Relaxed crystal structures

CaBeC (Pnma), relaxed in r2SCAN+rVV10:
{"group": "Pnma", "cell": {"a": 8.624, "b": 3.318, "c": 5.758}, "sites": [["Ca", "4c", 0.334, 0.25, 0.0078], ["Be", "4c", 0.4731, 0.25, 0.5907], ["C", "4c", 0.0641, 0.25, 0.2027]]}

CaBeC (P42/mmc), relaxed in r2SCAN+rVV10:
{"group": "P4_2/mmc", "cell": {"a": 3.455, "c": 7.373}, "sites": [["Ca", "2e", 0, 0, 0.25], ["Be", "2b", 0.5, 0.5, 0], ["C", "2c", 0, 0.5, 0]]}

CaBeC (P4/nmm), relaxed in r2SCAN+rVV10:
{"group": "P4/nmm", "origin": 2, "cell": {"a": 3.241, "c": 8.144}, "sites": [["Ca", "2c", 0.25, 0.25, 0.268], ["Be", "2a", 0.75, 0.25, 0], ["C", "2c", 0.25, 0.25, 0.878]]}

CaMgC (P4/nmm), relaxed in r2SCAN+rVV10:
{"group": "P4/nmm", "origin": 2, "cell": {"a": 3.932, "c": 6.015}, "sites": [["Ca", "2c", 0.25, 0.25, 0.3687], ["Mg", "2a", 0.75, 0.25, 0], ["C", "2c", 0.25, 0.25, 0.7902]]}

LiCaP (Pnma), relaxed in r2SCAN+rVV10:
{"group": "Pnma", "cell": {"a": 7.038, "b": 4.189, "c": 7.66}, "sites": [["Ca", "4c", 0.0137, 0.25, 0.6978], ["Li", "4c", 0.1479, 0.25, 0.0688], ["P", "4c", 0.2695, 0.25, 0.3982]]}

LiCaP (P63/mmc), relaxed in r2SCAN+rVV10:
{"group": "P6_3/mmc", "cell": {"a": 4.236, "c": 7.359}, "sites": [["Ca", "2a", 0, 0, 0], ["Li", "2d", "1/3", "2/3", 0.75], ["P", "2c", "1/3", "2/3", 0.25]]}

CaBeC (P21/c), relaxed in r2SCAN+rVV10:
{"group": "P2_1/c", "cell": {"a": 5.114, "b": 6.074, "c": 6.089, "beta": 126.32}, "sites": [["Ca", "4e", 0.3429, 0.5047, 0.1665], ["Be", "4e", 0.0117, 0.3758, 0.3834], ["C", "4e", 0.0374, 0.1681, 0.1885]]}
